Relaxed structures: amorphous Ti0.6La0.4O1.54N0.17 on 4H-SiC

The learned potential PET-MAD made the insulator by melting and quenching. DFT then relaxed each cell, the stacks only partly.

A periodic stack with two interfaces, and hydrogen caps where the channel is cut (C120H24La14N8O63Si120Ti21), relaxed in r2SCAN:
370
Lattice="9.2284 5.328 0 -9.2284 5.328 0 0 0 44.9059" pbc="T T T"
Si 1.51 2.629 0.032
Si -9.216 5.321 0.023
Si -6.162 5.313 0.005
Si 3.101 5.286 0.007
Si 6.181 5.301 0.025
Si -4.617 7.971 0.013
Si 0.011 5.3 0.059
C -3.082 1.789 0.569
C -0.024 1.765 0.641
C -4.626 4.436 0.623
C -1.543 4.438 0.621
C 1.55 4.417 0.636
C 4.63 4.418 0.639
C -6.163 7.084 0.629
C -3.074 7.115 0.636
C 0.016 7.094 0.586
C 3.076 7.079 0.592
C 1.545 9.749 0.62
C -1.512 9.763 0.641
Si -3.076 1.782 2.492
Si -0.007 1.774 2.522
Si -4.618 4.439 2.512
Si -1.542 4.438 2.513
Si 1.542 4.434 2.524
Si 4.618 4.433 2.518
Si -6.155 7.098 2.518
Si -3.076 7.108 2.514
Si 0.005 7.103 2.499
Si 3.075 7.098 2.499
Si -1.532 9.766 2.519
Si 1.54 9.762 2.512
C -1.538 0.888 3.142
C 1.538 0.888 3.142
C -6.152 3.552 3.142
C -3.076 3.552 3.142
C 0 3.552 3.142
C 3.076 3.552 3.142
C 6.152 3.552 3.142
C -4.614 6.216 3.142
C -1.538 6.216 3.142
C 1.538 6.216 3.142
C 4.614 6.216 3.142
C 0 8.88 3.142
Si -1.538 0.888 5.036
Si 1.538 0.888 5.036
Si -6.152 3.552 5.036
Si -3.076 3.552 5.036
Si 0 3.552 5.036
Si 3.076 3.552 5.036
Si 6.152 3.552 5.036
Si -4.614 6.216 5.036
Si -1.538 6.216 5.036
Si 1.538 6.216 5.036
Si 4.614 6.216 5.036
Si 0 8.88 5.036
C -3.076 1.776 5.666
C 0 1.776 5.666
C 3.076 1.776 5.666
C -7.69 4.44 5.666
C -4.614 4.44 5.666
C -1.538 4.44 5.666
C 1.538 4.44 5.666
C 4.614 4.44 5.666
C 7.69 4.44 5.666
C -3.076 7.104 5.666
C 0 7.104 5.666
C 3.076 7.104 5.666
Si -3.076 1.776 7.554
Si 0 1.776 7.554
Si 3.076 1.776 7.554
Si -7.69 4.44 7.554
Si -4.614 4.44 7.554
Si -1.538 4.44 7.554
Si 1.538 4.44 7.554
Si 4.614 4.44 7.554
Si 7.69 4.44 7.554
Si -3.076 7.104 7.554
Si 0 7.104 7.554
Si 3.076 7.104 7.554
C 0 0 8.178
C -4.614 2.664 8.178
C -1.538 2.664 8.178
C 1.538 2.664 8.178
C 4.614 2.664 8.178
C -6.152 5.328 8.178
C -3.076 5.328 8.178
C 0 5.328 8.178
C 3.076 5.328 8.178
C 6.152 5.328 8.178
C -1.538 7.992 8.178
C 1.538 7.992 8.178
Si 0 0 10.071
Si -4.614 2.664 10.071
Si -1.538 2.664 10.071
Si 1.538 2.664 10.071
Si 4.614 2.664 10.071
Si -6.152 5.328 10.071
Si -3.076 5.328 10.071
Si 0 5.328 10.071
Si 3.076 5.328 10.071
Si 6.152 5.328 10.071
Si -1.538 7.992 10.071
Si 1.538 7.992 10.071
C -3.076 1.776 10.702
C 0 1.776 10.702
C 3.076 1.776 10.702
C -7.69 4.44 10.702
C -4.614 4.44 10.702
C -1.538 4.44 10.702
C 1.538 4.44 10.702
C 4.614 4.44 10.702
C 7.69 4.44 10.702
C -3.076 7.104 10.702
C 0 7.104 10.702
C 3.076 7.104 10.702
H -3.076 1.776 11.772
H 0 1.776 11.772
H 3.076 1.776 11.772
H -7.69 4.44 11.772
H -4.614 4.44 11.772
H -1.538 4.44 11.772
H 1.538 4.44 11.772
H 4.614 4.44 11.772
H 7.69 4.44 11.772
H -3.076 7.104 11.772
H 0 7.104 11.772
H 3.076 7.104 11.772
H -3.076 1.776 15.632
H 0 1.776 15.632
H 3.076 1.776 15.632
H -7.69 4.44 15.632
H -4.614 4.44 15.632
H -1.538 4.44 15.632
H 1.538 4.44 15.632
H 4.614 4.44 15.632
H 7.69 4.44 15.632
H -3.076 7.104 15.632
H 0 7.104 15.632
H 3.076 7.104 15.632
C -3.076 1.776 16.702
C 0 1.776 16.702
C 3.076 1.776 16.702
C -7.69 4.44 16.702
C -4.614 4.44 16.702
C -1.538 4.44 16.702
C 1.538 4.44 16.702
C 4.614 4.44 16.702
C 7.69 4.44 16.702
C -3.076 7.104 16.702
C 0 7.104 16.702
C 3.076 7.104 16.702
Si 0 0 17.333
Si -4.614 2.664 17.333
Si -1.538 2.664 17.333
Si 1.538 2.664 17.333
Si 4.614 2.664 17.333
Si -6.152 5.328 17.333
Si -3.076 5.328 17.333
Si 0 5.328 17.333
Si 3.076 5.328 17.333
Si 6.152 5.328 17.333
Si -1.538 7.992 17.333
Si 1.538 7.992 17.333
C 0 0 19.227
C -4.614 2.664 19.227
C -1.538 2.664 19.227
C 1.538 2.664 19.227
C 4.614 2.664 19.227
C -6.152 5.328 19.227
C -3.076 5.328 19.227
C 0 5.328 19.227
C 3.076 5.328 19.227
C 6.152 5.328 19.227
C -1.538 7.992 19.227
C 1.538 7.992 19.227
Si -3.076 1.776 19.85
Si 0 1.776 19.85
Si 3.076 1.776 19.85
Si -7.69 4.44 19.85
Si -4.614 4.44 19.85
Si -1.538 4.44 19.85
Si 1.538 4.44 19.85
Si 4.614 4.44 19.85
Si 7.69 4.44 19.85
Si -3.076 7.104 19.85
Si 0 7.104 19.85
Si 3.076 7.104 19.85
C -3.076 1.776 21.738
C 0 1.776 21.738
C 3.076 1.776 21.738
C -7.69 4.44 21.738
C -4.614 4.44 21.738
C -1.538 4.44 21.738
C 1.538 4.44 21.738
C 4.614 4.44 21.738
C 7.69 4.44 21.738
C -3.076 7.104 21.738
C 0 7.104 21.738
C 3.076 7.104 21.738
Si -1.538 0.888 22.369
Si 1.538 0.888 22.369
Si -6.152 3.552 22.369
Si -3.076 3.552 22.369
Si 0 3.552 22.369
Si 3.076 3.552 22.369
Si 6.152 3.552 22.369
Si -4.614 6.216 22.369
Si -1.538 6.216 22.369
Si 1.538 6.216 22.369
Si 4.614 6.216 22.369
Si 0 8.88 22.369
C -1.538 0.888 24.262
C 1.538 0.888 24.262
C -6.152 3.552 24.262
C -3.076 3.552 24.262
C 0 3.552 24.262
C 3.076 3.552 24.262
C 6.152 3.552 24.262
C -4.614 6.216 24.262
C -1.538 6.216 24.262
C 1.538 6.216 24.262
C 4.614 6.216 24.262
C 0 8.88 24.262
Si -0.002 1.775 24.922
Si 3.08 1.78 24.891
Si -4.607 4.443 24.879
Si -1.536 4.444 24.888
Si 1.529 4.436 24.885
Si 4.615 4.443 24.891
Si 7.684 4.438 24.894
Si -3.075 7.103 24.877
Si 0.003 7.104 24.902
Si 3.078 7.108 24.915
Si 6.149 7.102 24.901
Si 1.537 9.761 24.88
C 1.541 9.755 26.745
C -3.084 1.782 26.79
C 3.095 1.788 26.781
C 1.513 4.431 26.76
C 7.672 4.438 26.79
C -4.597 4.465 26.751
C -1.538 4.463 26.761
C 4.609 4.455 26.776
C -3.069 7.114 26.753
C 0.01 7.11 26.804
C 3.085 7.116 26.844
C -0.007 1.772 26.865
Si -4.592 2.723 27.408
Si -1.579 2.713 27.434
Si 1.565 2.667 27.416
Si 4.644 2.686 27.383
Si -6.155 5.316 27.351
Si -0.007 5.329 27.432
Si 3.043 5.302 27.376
Si 6.137 5.339 27.438
Si -3.064 5.352 27.381
Si -1.541 7.983 27.375
Si 0.012 10.605 27.387
Si 1.54 8.008 27.464
O -1.75 2.845 29.039
O 2.9 5.189 29
O -6.176 5.273 28.953
O -2.99 5.42 29.042
O -4.435 8.055 29.031
O 0.017 10.388 29.018
O 1.696 2.72 29.073
O -4.515 2.899 29.055
O 6.102 5.295 29.102
O -1.581 7.913 29.052
O 1.491 8.076 29.113
N -0.041 5.329 29.183
Ti 1.289 4.305 30.183
Ti -1.367 6.21 30.211
Ti -3.04 8.838 30.316
Ti -3.39 3.94 30.392
Ti 0.338 8.931 30.35
La -1.014 1.243 30.525
La 4.136 6.415 30.481
La -5.788 6.715 30.457
O -1.501 9.523 31.134
O 0.379 3.203 31.265
O -1.95 4.87 31.338
O -0.198 7.243 31.307
O -3.145 2.426 31.387
O 4.908 4.364 31.402
O -4.642 4.794 31.439
O -3.046 7.352 31.365
O 1.11 9.985 31.524
N 2.357 5.129 31.632
O -0.796 1.222 32.82
O 3.261 2.234 32.921
Ti 3.855 4.016 32.94
La -1.289 3.416 33.138
Ti 1.64 5.923 33.178
La -1.325 8.186 33.275
La -4.419 5.776 33.638
O 1.27 7.651 33.756
La 0.967 0.559 33.892
O 0.343 4.923 33.899
O 5.366 3.893 34.004
N 3.141 5.354 34.259
O -6.195 4.717 34.504
O -2.147 6.348 34.571
O -2.833 3.745 35.064
O -0.547 9.712 35.059
N -0.183 2.415 35.409
La 2.672 8.023 35.54
Ti 4.822 4.984 35.616
O 6.41 6.146 35.646
La 1.341 4.245 35.947
Ti -2.469 5.308 36.123
O 3.681 3.253 36.185
Ti -1.761 2.53 36.282
O -4.199 5.941 36.315
Ti 7.671 4.934 36.465
N 6.208 3.837 36.689
O 0.79 6.671 36.722
O 3.849 6.083 36.775
Ti -4.163 7.731 36.951
N -1.719 4.068 37.383
O -1.361 1.116 37.804
O -2.134 6.698 37.762
Ti -0.429 7.381 37.825
O -0.31 9.238 37.834
O 2.578 8.536 38.033
O 1.653 4.34 38.206
O -7.64 5.745 38.287
O -4.661 7.844 38.73
La 2.617 6.241 38.824
Ti 1.36 9.483 38.921
La 2.099 2.428 39.209
O 0.424 7.317 39.443
La -2.754 4.695 39.522
Ti -1.439 1.011 39.619
Ti 5.643 3.309 40.026
O -2.63 2.214 40.076
O 6.909 4.758 40.073
O 0.101 1.545 40.728
O 4.307 4.201 40.81
O -7.621 4.439 40.895
O -1.007 4.731 40.916
O -3.131 7.102 40.851
O 3.202 7.38 40.901
O -4.793 4.588 41.037
O 1.56 4.106 41.092
O 2.929 1.74 41.274
La 5.234 6.316 41.776
La -0.216 7.096 41.826
Ti -6.101 3.532 41.901
Ti 1.329 0.81 42.076
Ti -0.138 3.696 42.142
Ti 2.864 3.506 42.243
Ti -4.427 6.188 42.184
N 1.433 2.589 43.192
O -1.391 2.798 43.211
O -6.213 5.31 43.211
N -3.26 5.47 43.222
O 1.623 8.04 43.19
O 4.431 8.065 43.226
O 3.167 5.093 43.264
O 0.062 5.184 43.292
O 6.243 5.269 43.328
O -9.034 5.411 43.282
O -4.796 7.883 43.263
O -1.494 8.025 43.281
Si 1.558 7.987 44.846
Si -1.53 2.673 44.869
Si -3.085 5.343 44.901
Si -1.542 7.999 44.893
Si 4.588 8.006 44.883

A periodic stack with two interfaces, and hydrogen caps where the channel is cut (C120H24La14N8O63Si120Ti21), relaxed in r2SCAN:
370
Lattice="9.2284 5.328 0 -9.2284 5.328 0 0 0 44.6163" pbc="T T T"
Si -6.121 5.309 0.027
Si 3.143 5.299 0.047
Si 6.158 5.319 0.02
Si 1.532 7.961 0.028
Si 4.594 7.971 0.05
Si -9.154 5.315 0.095
C 3.088 1.785 0.543
C 0.007 1.779 0.625
C -4.596 4.439 0.64
C -1.52 4.427 0.584
C 4.653 4.407 0.648
C 1.56 4.454 0.62
C 7.719 4.464 0.631
C -3.061 7.11 0.577
C -0.009 7.089 0.621
C 6.15 7.093 0.628
C -7.641 4.415 0.681
C 3.07 7.074 0.657
Si -3.073 1.774 2.514
Si -0.002 1.78 2.513
Si 3.081 1.78 2.485
Si -7.678 4.432 2.542
Si -4.611 4.441 2.519
Si -1.534 4.438 2.492
Si 1.54 4.445 2.51
Si 4.623 4.429 2.521
Si 7.693 4.444 2.518
Si -3.076 7.107 2.486
Si -0.004 7.096 2.509
Si 3.071 7.097 2.527
C -1.538 0.888 3.142
C 1.538 0.888 3.142
C -6.152 3.552 3.142
C -3.076 3.552 3.142
C 0 3.552 3.142
C 3.076 3.552 3.142
C 6.152 3.552 3.142
C -4.614 6.216 3.142
C -1.538 6.216 3.142
C 1.538 6.216 3.142
C 4.614 6.216 3.142
C 0 8.88 3.142
Si -1.538 0.888 5.036
Si 1.538 0.888 5.036
Si -6.152 3.552 5.036
Si -3.076 3.552 5.036
Si 0 3.552 5.036
Si 3.076 3.552 5.036
Si 6.152 3.552 5.036
Si -4.614 6.216 5.036
Si -1.538 6.216 5.036
Si 1.538 6.216 5.036
Si 4.614 6.216 5.036
Si 0 8.88 5.036
C -3.076 1.776 5.666
C 0 1.776 5.666
C 3.076 1.776 5.666
C -7.69 4.44 5.666
C -4.614 4.44 5.666
C -1.538 4.44 5.666
C 1.538 4.44 5.666
C 4.614 4.44 5.666
C 7.69 4.44 5.666
C -3.076 7.104 5.666
C 0 7.104 5.666
C 3.076 7.104 5.666
Si -3.076 1.776 7.554
Si 0 1.776 7.554
Si 3.076 1.776 7.554
Si -7.69 4.44 7.554
Si -4.614 4.44 7.554
Si -1.538 4.44 7.554
Si 1.538 4.44 7.554
Si 4.614 4.44 7.554
Si 7.69 4.44 7.554
Si -3.076 7.104 7.554
Si 0 7.104 7.554
Si 3.076 7.104 7.554
C 0 0 8.178
C -4.614 2.664 8.178
C -1.538 2.664 8.178
C 1.538 2.664 8.178
C 4.614 2.664 8.178
C -6.152 5.328 8.178
C -3.076 5.328 8.178
C 0 5.328 8.178
C 3.076 5.328 8.178
C 6.152 5.328 8.178
C -1.538 7.992 8.178
C 1.538 7.992 8.178
Si 0 0 10.071
Si -4.614 2.664 10.071
Si -1.538 2.664 10.071
Si 1.538 2.664 10.071
Si 4.614 2.664 10.071
Si -6.152 5.328 10.071
Si -3.076 5.328 10.071
Si 0 5.328 10.071
Si 3.076 5.328 10.071
Si 6.152 5.328 10.071
Si -1.538 7.992 10.071
Si 1.538 7.992 10.071
C -3.076 1.776 10.702
C 0 1.776 10.702
C 3.076 1.776 10.702
C -7.69 4.44 10.702
C -4.614 4.44 10.702
C -1.538 4.44 10.702
C 1.538 4.44 10.702
C 4.614 4.44 10.702
C 7.69 4.44 10.702
C -3.076 7.104 10.702
C 0 7.104 10.702
C 3.076 7.104 10.702
H -3.076 1.776 11.772
H 0 1.776 11.772
H 3.076 1.776 11.772
H -7.69 4.44 11.772
H -4.614 4.44 11.772
H -1.538 4.44 11.772
H 1.538 4.44 11.772
H 4.614 4.44 11.772
H 7.69 4.44 11.772
H -3.076 7.104 11.772
H 0 7.104 11.772
H 3.076 7.104 11.772
H -3.076 1.776 15.632
H 0 1.776 15.632
H 3.076 1.776 15.632
H -7.69 4.44 15.632
H -4.614 4.44 15.632
H -1.538 4.44 15.632
H 1.538 4.44 15.632
H 4.614 4.44 15.632
H 7.69 4.44 15.632
H -3.076 7.104 15.632
H 0 7.104 15.632
H 3.076 7.104 15.632
C -3.076 1.776 16.702
C 0 1.776 16.702
C 3.076 1.776 16.702
C -7.69 4.44 16.702
C -4.614 4.44 16.702
C -1.538 4.44 16.702
C 1.538 4.44 16.702
C 4.614 4.44 16.702
C 7.69 4.44 16.702
C -3.076 7.104 16.702
C 0 7.104 16.702
C 3.076 7.104 16.702
Si 0 0 17.333
Si -4.614 2.664 17.333
Si -1.538 2.664 17.333
Si 1.538 2.664 17.333
Si 4.614 2.664 17.333
Si -6.152 5.328 17.333
Si -3.076 5.328 17.333
Si 0 5.328 17.333
Si 3.076 5.328 17.333
Si 6.152 5.328 17.333
Si -1.538 7.992 17.333
Si 1.538 7.992 17.333
C 0 0 19.227
C -4.614 2.664 19.227
C -1.538 2.664 19.227
C 1.538 2.664 19.227
C 4.614 2.664 19.227
C -6.152 5.328 19.227
C -3.076 5.328 19.227
C 0 5.328 19.227
C 3.076 5.328 19.227
C 6.152 5.328 19.227
C -1.538 7.992 19.227
C 1.538 7.992 19.227
Si -3.076 1.776 19.85
Si 0 1.776 19.85
Si 3.076 1.776 19.85
Si -7.69 4.44 19.85
Si -4.614 4.44 19.85
Si -1.538 4.44 19.85
Si 1.538 4.44 19.85
Si 4.614 4.44 19.85
Si 7.69 4.44 19.85
Si -3.076 7.104 19.85
Si 0 7.104 19.85
Si 3.076 7.104 19.85
C -3.076 1.776 21.738
C 0 1.776 21.738
C 3.076 1.776 21.738
C -7.69 4.44 21.738
C -4.614 4.44 21.738
C -1.538 4.44 21.738
C 1.538 4.44 21.738
C 4.614 4.44 21.738
C 7.69 4.44 21.738
C -3.076 7.104 21.738
C 0 7.104 21.738
C 3.076 7.104 21.738
Si -1.538 0.888 22.369
Si 1.538 0.888 22.369
Si -6.152 3.552 22.369
Si -3.076 3.552 22.369
Si 0 3.552 22.369
Si 3.076 3.552 22.369
Si 6.152 3.552 22.369
Si -4.614 6.216 22.369
Si -1.538 6.216 22.369
Si 1.538 6.216 22.369
Si 4.614 6.216 22.369
Si 0 8.88 22.369
C -1.538 0.888 24.262
C 1.538 0.888 24.262
C -6.152 3.552 24.262
C -3.076 3.552 24.262
C 0 3.552 24.262
C 3.076 3.552 24.262
C 6.152 3.552 24.262
C -4.614 6.216 24.262
C -1.538 6.216 24.262
C 1.538 6.216 24.262
C 4.614 6.216 24.262
C 0 8.88 24.262
Si -3.079 1.78 24.877
Si -0.001 1.776 24.907
Si -4.619 4.442 24.887
Si -1.54 4.442 24.898
Si 1.534 4.438 24.889
Si 4.616 4.44 24.862
Si 7.688 4.441 24.893
Si -6.155 7.1 24.871
Si -3.078 7.1 24.865
Si -0.002 7.104 24.909
Si 3.068 7.109 24.908
Si 1.536 9.76 24.925
C 3.066 1.772 26.745
C 4.611 4.443 26.742
C -3.098 7.1 26.737
C -3.094 1.799 26.758
C -0.012 1.78 26.817
C -1.556 4.449 26.801
C 1.526 4.437 26.771
C -4.635 4.452 26.777
C 7.665 4.45 26.79
C -0.029 7.103 26.798
C 3.055 7.115 26.82
C 1.526 9.755 26.842
Si 4.598 2.66 27.298
Si 3.066 5.321 27.347
Si 6.128 5.363 27.349
Si -4.632 2.689 27.39
Si -1.554 2.679 27.397
Si 1.544 2.663 27.396
Si -6.17 5.341 27.416
Si -3.099 5.338 27.384
Si -0.01 5.322 27.443
Si -1.576 7.987 27.373
Si 9.21 5.321 27.455
Si 1.488 7.967 27.526
O 1.711 2.572 29.022
O -1.694 2.666 29.045
O 4.621 2.703 28.987
O 3.172 5.222 28.986
O -3.2 5.462 29.042
O 5.967 5.496 29.026
O -1.769 7.959 29.009
O -4.529 2.799 29.051
O 0.068 5.257 29.053
O -6.073 5.444 29.071
O 1.4 7.805 29.15
O -0.091 10.574 29.065
Ti 4.629 4.405 30.039
Ti -2.914 1.93 30.135
Ti -3.107 6.998 30.15
Ti 2.806 1.772 30.271
Ti -4.899 4.279 30.412
La 1.468 5.946 30.563
La -0.813 9.417 30.747
O 5.951 3.586 31.024
O 3.306 3.546 31.143
N -4.643 6.171 31.148
O -6.398 3.803 31.296
O 7.402 6.31 31.291
N -3.656 3.155 31.45
O 4.309 5.865 31.367
O -1.805 6.754 31.371
O 1.685 1.378 31.518
O -0.392 4.35 32.193
La -0.254 2.009 32.601
O 0.355 7.078 32.727
Ti 4.695 7.215 32.669
Ti 4.089 4.368 32.798
Ti -1.175 5.774 32.819
Ti -4.536 6.292 33.044
O 0.39 10.22 32.99
Ti -6.943 4.128 33.079
O 2.59 4.88 33.491
O 4.645 2.761 33.618
N 3.298 7.769 33.66
O -2.951 5.664 33.756
N -5.828 5.318 33.887
N 5.129 5.719 33.977
O -1.408 0.928 34.468
Ti 0.505 7.308 34.553
O -0.733 5.834 34.676
O 1.436 8.948 34.803
Ti -0.143 10.176 34.896
Ti 3.308 5.913 35.109
O -0.937 8.438 35.334
Ti 6.211 6.669 35.481
N -2.769 3.268 35.668
Ti -2.241 5.045 35.729
La -3.529 8.591 35.693
O 1.59 6.47 35.794
La -5.407 3.951 35.951
O 3.619 4.346 36.003
O -8.49 5.729 36.088
O 4.36 6.99 36.211
O -3.711 5.996 36.641
O 6.505 5.306 36.719
O -1.096 5.143 37.114
La 0.056 7.117 37.807
O 2.341 9 37.838
O 0.752 2.926 37.972
O 5.32 3.264 38.04
La 2.767 3.918 38.195
O -0.797 9.214 38.292
La -8.218 5.888 38.386
La -1.377 3.305 38.603
Ti 6.859 4.627 38.601
Ti -3.953 6.742 38.55
O -5.988 6.929 38.571
O -4.224 3.183 38.818
O -2.136 6.822 38.917
O 2.083 6.426 38.985
Ti 3.297 8 39.008
O 7.564 6.247 39.076
O -4.245 6.154 40.316
O 6.348 4.163 40.436
O 0.255 2.356 40.628
O 3.333 4.005 40.596
O -8.324 4.933 40.594
O -1.428 4.476 40.661
O 2.935 8.594 40.694
O 4.621 6.31 40.809
La 2.907 1.878 41.351
La -3.839 3.621 41.402
La -2.231 6.826 41.399
La 8.002 5.752 41.495
La 2.116 6.263 41.494
Ti 4.844 4.75 41.587
Ti -0.29 3.526 41.933
Ti 1.732 9.538 42.083
N -1.562 2.571 42.82
O 4.655 2.736 42.836
O -6.154 5.255 42.947
O 0.087 5.268 42.894
N 1.445 7.971 42.922
O 1.391 2.817 42.964
O 3.338 5.208 43.028
O -3.117 5.302 42.963
O 6.107 5.269 42.984
O -1.477 8.168 42.98
O -8.889 5.248 43.086
O 4.479 7.949 43.069
Si -4.579 8.001 44.508
Si -1.555 2.636 44.571
Si 1.521 2.693 44.604
Si -3.066 5.321 44.6
Si 0.023 5.327 44.578
Si -1.511 8.028 44.592
